Relaxed structures: NiAl(110) on TaN-ended TaN(0001) (ε-TaN structure)

The metal film is strained to fit the substrate, and the learned potential PET-MAD placed it. DFT then relaxed the substrate's upper half and the film's two nearest planes, with the rest of the film rigid.

The strained film alone (32 Al and 32 Ni atoms), relaxed in r2SCAN+rVV10:
64
Lattice="5.189 0 0 0 17.9752 0 0 0 26.3356" pbc="T T F"
Al 3.22 2.201 14.675
Al 1.308 4.444 14.666
Al 4.539 6.688 14.672
Al 2.603 8.936 14.674
Al 0.639 11.18 14.678
Al 3.878 13.428 14.674
Al 1.946 15.674 14.669
Al 0.039 17.911 14.671
Ni 0.608 2.216 14.902
Ni 3.9 4.435 14.899
Ni 1.945 6.691 14.906
Ni 0.011 8.929 14.901
Ni 3.23 11.185 14.911
Ni 1.28 13.431 14.902
Ni 4.54 15.672 14.911
Ni 2.641 17.904 14.908
Al 1.618 1.071 16.741
Ni 4.216 1.07 16.788
Ni 2.26 3.319 16.797
Al 4.854 3.322 16.768
Ni 0.322 5.566 16.788
Al 2.918 5.562 16.755
Al 0.972 7.812 16.762
Ni 3.567 7.809 16.795
Ni 1.624 10.057 16.794
Al 4.219 10.055 16.756
Al 2.263 12.306 16.757
Ni 4.855 12.307 16.797
Al 0.319 14.552 16.759
Ni 2.913 14.551 16.794
Ni 0.983 16.796 16.797
Al 3.578 16.794 16.771
Ni 0.648 2.193 18.748
Al 3.242 2.193 18.748
Al 1.296 4.44 18.748
Ni 3.891 4.44 18.748
Ni 1.945 6.687 18.748
Al 4.539 6.687 18.748
Al 2.594 8.934 18.748
Ni 5.188 8.934 18.748
Al 0.648 11.181 18.748
Ni 3.242 11.181 18.748
Ni 1.296 13.428 18.748
Al 3.891 13.428 18.748
Al 1.945 15.675 18.748
Ni 4.539 15.675 18.748
Ni 2.594 17.922 18.748
Al 5.188 17.922 18.748
Al 1.621 1.07 20.769
Ni 4.215 1.07 20.769
Ni 2.269 3.317 20.769
Al 4.864 3.317 20.769
Ni 0.323 5.564 20.769
Al 2.918 5.564 20.769
Al 0.972 7.811 20.769
Ni 3.566 7.811 20.769
Ni 1.621 10.057 20.769
Al 4.215 10.057 20.769
Al 2.269 12.304 20.769
Ni 4.864 12.304 20.769
Al 0.323 14.551 20.769
Ni 2.918 14.551 20.769
Ni 0.972 16.798 20.769
Al 3.566 16.798 20.769

The substrate's slab alone (36 N and 36 Ta atoms), relaxed in r2SCAN+rVV10:
72
Lattice="5.189 0 0 0 17.9752 0 0 0 26.3356" pbc="T T F"
Ta 2.595 1.499 5.5
Ta 5.187 2.997 5.5
Ta 0.001 5.993 5.5
Ta 2.592 7.49 5.5
Ta 2.595 10.487 5.5
Ta 5.187 11.984 5.5
Ta 0.001 14.981 5.5
Ta 2.592 16.478 5.5
Ta 0 0.001 6.877
N 2.028 0.001 6.921
N 4.175 1.757 6.923
N 1.58 2.737 6.92
Ta 2.594 4.495 6.877
N 4.623 4.495 6.921
N 1.58 6.251 6.923
N 4.174 7.231 6.92
Ta 0 8.988 6.877
N 2.028 8.988 6.921
N 4.175 10.745 6.923
N 1.58 11.725 6.92
Ta 2.594 13.482 6.877
N 4.623 13.482 6.921
N 1.58 15.239 6.923
N 4.174 16.219 6.92
Ta 2.595 1.498 8.369
Ta 0 2.996 8.369
Ta 0 5.992 8.369
Ta 2.595 7.49 8.369
Ta 2.595 10.486 8.369
Ta 0 11.983 8.369
Ta 0 14.979 8.369
Ta 2.595 16.477 8.369
Ta 5.188 -0.001 9.75
Ta 2.594 4.493 9.75
Ta 5.188 8.987 9.75
Ta 2.594 13.481 9.75
N 2.027 -0.001 9.812
N 4.174 1.756 9.812
N 1.579 2.736 9.812
N 4.622 4.493 9.812
N 1.58 6.25 9.812
N 4.174 7.23 9.812
N 2.027 8.987 9.812
N 4.174 10.743 9.812
N 1.579 11.724 9.812
N 4.622 13.481 9.812
N 1.58 15.237 9.812
N 4.174 16.218 9.812
Ta 2.593 1.497 11.384
Ta 5.187 2.995 11.384
Ta 5.187 5.99 11.384
Ta 2.593 7.489 11.384
Ta 2.593 10.484 11.384
Ta 5.187 11.982 11.384
Ta 5.187 14.978 11.384
Ta 2.593 16.476 11.384
N 1.927 -0.002 12.567
N 4.223 1.669 12.566
N 1.628 2.821 12.567
Ta 2.592 4.492 12.568
N 4.521 4.492 12.567
N 1.628 6.163 12.566
N 4.222 7.315 12.567
N 1.927 8.986 12.567
Ta 5.186 8.986 12.568
N 4.223 10.657 12.566
N 1.628 11.809 12.567
Ta 2.592 13.479 12.568
N 4.521 13.48 12.567
N 1.628 15.151 12.566
N 4.222 16.302 12.567
Ta 5.186 17.973 12.568

The strained film alone (32 Al and 32 Ni atoms), relaxed in r2SCAN+rVV10:
64
Lattice="5.189 0 0 0 17.9752 0 0 0 26.3356" pbc="T T F"
Al 4.869 0.679 14.851
Al 2.923 2.926 14.851
Al 0.977 5.173 14.851
Al 4.22 7.42 14.851
Al 2.274 9.667 14.851
Al 0.328 11.914 14.851
Al 3.572 14.161 14.851
Al 1.626 16.407 14.851
Ni 2.275 0.679 15.084
Ni 0.329 2.926 15.084
Ni 3.572 5.173 15.084
Ni 1.626 7.42 15.084
Ni 4.869 9.667 15.084
Ni 2.923 11.914 15.084
Ni 0.977 14.161 15.084
Ni 4.22 16.407 15.084
Al 1.301 1.802 16.938
Al 4.544 4.049 16.938
Al 2.598 6.296 16.938
Al 0.653 8.543 16.938
Al 3.896 10.79 16.938
Al 1.95 13.037 16.938
Al 0.004 15.284 16.938
Al 3.247 17.53 16.938
Ni 3.896 1.802 16.968
Ni 1.95 4.049 16.968
Ni 0.004 6.296 16.968
Ni 3.247 8.543 16.968
Ni 1.301 10.79 16.968
Ni 4.544 13.037 16.968
Ni 2.598 15.284 16.968
Ni 0.652 17.53 16.968
Ni 2.274 0.679 18.925
Al 4.869 0.679 18.925
Ni 0.328 2.926 18.925
Al 2.923 2.926 18.925
Al 0.977 5.172 18.925
Ni 3.571 5.172 18.925
Ni 1.626 7.419 18.925
Al 4.22 7.419 18.925
Al 2.274 9.666 18.925
Ni 4.869 9.666 18.925
Al 0.328 11.913 18.925
Ni 2.923 11.913 18.925
Ni 0.977 14.16 18.925
Al 3.571 14.16 18.925
Al 1.625 16.407 18.925
Ni 4.22 16.407 18.925
Al 1.301 1.802 20.945
Ni 3.896 1.802 20.945
Ni 1.95 4.049 20.945
Al 4.544 4.049 20.945
Ni 0.004 6.296 20.945
Al 2.598 6.296 20.945
Al 0.653 8.543 20.945
Ni 3.247 8.543 20.945
Ni 1.301 10.79 20.945
Al 3.896 10.79 20.945
Al 1.95 13.037 20.945
Ni 4.544 13.037 20.945
Al 0.004 15.284 20.945
Ni 2.598 15.284 20.945
Ni 0.653 17.53 20.945
Al 3.247 17.53 20.945
